Relaxed structures: R-3c IrF3(10-11) on P42/mnm SnO2(100)

2 cells of IrF3(10-11) on 3 of SnO2(100), with [1-210] along [010]; the film is strained by +1.2% and −2.8% in the plane and +1.2% along its normal. The learned potential PET-MAD placed the film on the substrate, for up to three pairs of terminations. DFT then relaxed up to 6 Å on each side of the interface, with the rest of the substrate held and the rest of the film rigid, and the same atoms of each slab alone.

The interface (54 F, 18 Ir, 48 O and 24 Sn atoms), relaxed in r2SCAN+rVV10:
144
Lattice="0 4.7519 0 -9.6145 0 0 0 0 51.84" pbc="T T F"
O -6.41 1.725 6.76
O -3.206 1.725 6.76
O -0.001 1.725 6.76
Sn -8.013 2.321 7.794
Sn -4.808 2.321 7.794
Sn -1.603 2.321 7.794
O -6.41 3.425 8.653
O -3.205 3.425 8.653
O 0 3.425 8.653
O -8.013 0.973 9.311
O -4.809 0.973 9.311
O -1.604 0.973 9.311
Sn -6.411 0.005 10.196
Sn -3.206 0.005 10.196
Sn -0.001 0.005 10.196
O -8.013 3.822 11.104
O -4.809 3.822 11.104
O -1.604 3.822 11.104
O -6.41 1.451 11.655
O -3.205 1.451 11.655
O 0 1.451 11.655
Sn -8.012 2.376 12.568
Sn -4.807 2.376 12.568
Sn -1.602 2.376 12.568
O -6.41 3.3 13.492
O -3.205 3.3 13.492
O 0 3.3 13.492
O -8.012 0.923 14.02
O -4.807 0.923 14.02
O -1.602 0.923 14.02
Sn -6.41 0 14.944
Sn -3.205 0 14.944
Sn 0 0 14.944
O -8.012 3.828 15.867
O -4.807 3.828 15.867
O -1.602 3.828 15.867
O -6.41 1.452 16.396
O -3.205 1.452 16.396
O 0 1.452 16.396
Sn -8.012 2.376 17.32
Sn -4.807 2.376 17.32
Sn -1.602 2.376 17.32
O -6.41 3.3 18.243
O -3.205 3.3 18.243
O 0 3.3 18.243
O -8.012 0.923 18.772
O -4.807 0.923 18.772
O -1.602 0.923 18.772
Sn -6.41 0 19.696
Sn -3.205 0 19.696
Sn 0 0 19.696
O -8.021 3.794 20.533
O -1.596 3.791 20.547
O -4.799 3.8 20.614
O -6.391 1.432 21.169
O -3.219 1.422 21.187
O -0.001 1.344 21.291
Sn -7.982 2.43 22.021
Sn -1.625 2.402 22.03
Sn -4.81 2.365 22.162
O -6.435 3.437 22.841
O -0.006 3.426 22.821
O -3.157 3.391 22.891
O -7.829 1.101 23.585
O -4.8 0.976 23.736
O -1.801 1.055 23.659
Sn -9.596 0.309 24.153
Sn -6.385 4.572 24.546
Sn -3.264 4.51 24.573
O -4.858 3.414 24.995
O -8.242 3.904 25.142
O -1.28 3.795 25.192
Ir -9.579 2.785 26.101
F -8.027 1.542 26.448
F -6.152 0.042 26.731
F -3.232 4.336 26.709
F -1.479 1.9 27.106
F -4.09 1.728 27.662
F -8.611 3.658 27.795
Ir -7.517 0.564 28.072
Ir -2.792 3.019 28.142
F -6.482 2.235 28.473
F -1.415 4.446 28.5
F -8.971 1.362 29.227
F -4.243 3.91 29.191
F -2.177 2.054 29.798
F -6.869 4.554 29.811
Ir -0.901 0.547 30.197
Ir -5.727 2.961 30.18
F -4.617 1.324 30.515
F -9.377 3.694 30.505
F -7.211 2.098 31.218
F -2.42 4.459 31.204
F -0.227 1.31 31.933
F -5.034 3.686 31.933
Ir -3.918 0.565 32.234
Ir -8.725 2.941 32.234
F -2.802 2.197 32.536
F -7.609 4.573 32.536
F -5.441 1.396 33.249
F -0.633 3.772 33.249
F -8.075 2.198 33.978
F -3.268 4.574 33.978
Ir -6.956 0.567 34.278
Ir -2.149 2.943 34.278
F -1.029 1.312 34.579
F -5.836 3.688 34.579
F -3.671 2.116 35.3
F -8.478 4.492 35.3
F -6.307 1.31 36.023
F -1.5 3.686 36.023
Ir -0.384 0.565 36.324
Ir -5.191 2.941 36.324
F -8.882 2.197 36.626
F -4.075 4.573 36.626
F -1.907 1.396 37.339
F -6.714 3.772 37.339
F -4.542 2.198 38.068
F -9.349 4.574 38.068
Ir -3.422 0.567 38.368
Ir -8.229 2.943 38.368
F -7.11 1.312 38.669
F -2.302 3.688 38.669
F -0.104 2.124 39.415
F -4.947 4.469 39.357
F -2.708 1.351 40.072
F -7.588 3.659 40.115
Ir -6.453 0.523 40.433
Ir -1.615 3.005 40.403
F -5.306 2.122 40.779
F -0.556 4.645 40.903
F -3.179 3.835 41.294
F -7.954 1.296 41.467
F -5.788 4.442 42.144
F -0.893 2.403 42.17
Ir -4.548 2.905 42.455
Ir -0.034 0.666 42.733
F -3.282 1.352 42.792
F -8.586 3.946 43.114
F -5.862 2.084 43.529
Ir -1.967 0.154 43.757
F -3.743 3.839 44.011
F -8.826 1.535 44.147
F -1.293 3.707 44.998

The strained slab of R-3c IrF3(10-11) alone (54 F and 18 Ir atoms), relaxed in r2SCAN+rVV10:
72
Lattice="0 4.7519 0 -9.6145 0 0 0 0 33.6" pbc="T T F"
F -1.107 1.543 7.037
F -2.065 3.811 7.859
Ir -0.392 2.749 8.245
F -8.409 1.571 8.297
F -6.181 4.617 8.71
F -3.283 1.532 9.134
F -8.765 3.894 9.398
Ir -2.28 3.012 9.68
Ir -7.502 0.646 9.818
F -6.277 2.186 10.143
F -1.493 0.004 10.213
F -4.015 3.708 10.713
F -8.911 1.584 10.957
F -2.004 2.232 11.527
F -6.659 4.595 11.455
Ir -5.522 2.984 11.826
Ir -0.793 0.688 11.916
F -4.439 1.34 12.171
F -9.241 3.832 12.204
F -7.041 2.199 12.894
F -2.269 4.531 12.906
F -0.068 1.39 13.614
F -4.875 3.766 13.614
Ir -3.759 0.646 13.915
Ir -8.566 3.022 13.915
F -2.642 2.277 14.217
F -7.449 4.653 14.217
F -5.281 1.477 14.93
F -0.474 3.853 14.93
F -7.916 2.278 15.659
F -3.109 4.654 15.659
Ir -6.797 0.648 15.959
Ir -1.99 3.023 15.959
F -0.87 1.392 16.26
F -5.677 3.768 16.26
F -3.511 2.196 16.981
F -8.319 4.572 16.981
F -6.148 1.39 17.704
F -1.341 3.766 17.704
Ir -0.225 0.646 18.006
Ir -5.032 3.022 18.006
F -8.723 2.277 18.307
F -3.916 4.653 18.307
F -1.748 1.477 19.02
F -6.555 3.853 19.02
F -4.382 2.278 19.75
F -9.19 4.654 19.75
Ir -3.263 0.648 20.049
Ir -8.07 3.023 20.049
F -6.95 1.392 20.351
F -2.143 3.768 20.351
F -4.787 4.55 21.038
F -9.559 2.205 21.096
F -2.549 1.432 21.753
F -7.428 3.739 21.796
Ir -6.294 0.603 22.114
Ir -1.456 3.086 22.084
F -5.147 2.202 22.461
F -0.397 4.725 22.584
F -3.02 3.916 22.975
F -7.794 1.377 23.148
F -5.628 4.522 23.825
F -0.734 2.483 23.851
Ir -4.389 2.986 24.136
Ir -9.49 0.747 24.414
F -3.122 1.432 24.473
F -8.427 4.027 24.795
F -5.703 2.164 25.21
Ir -1.808 0.235 25.439
F -3.583 3.92 25.693
F -8.667 1.615 25.828
F -1.133 3.788 26.679
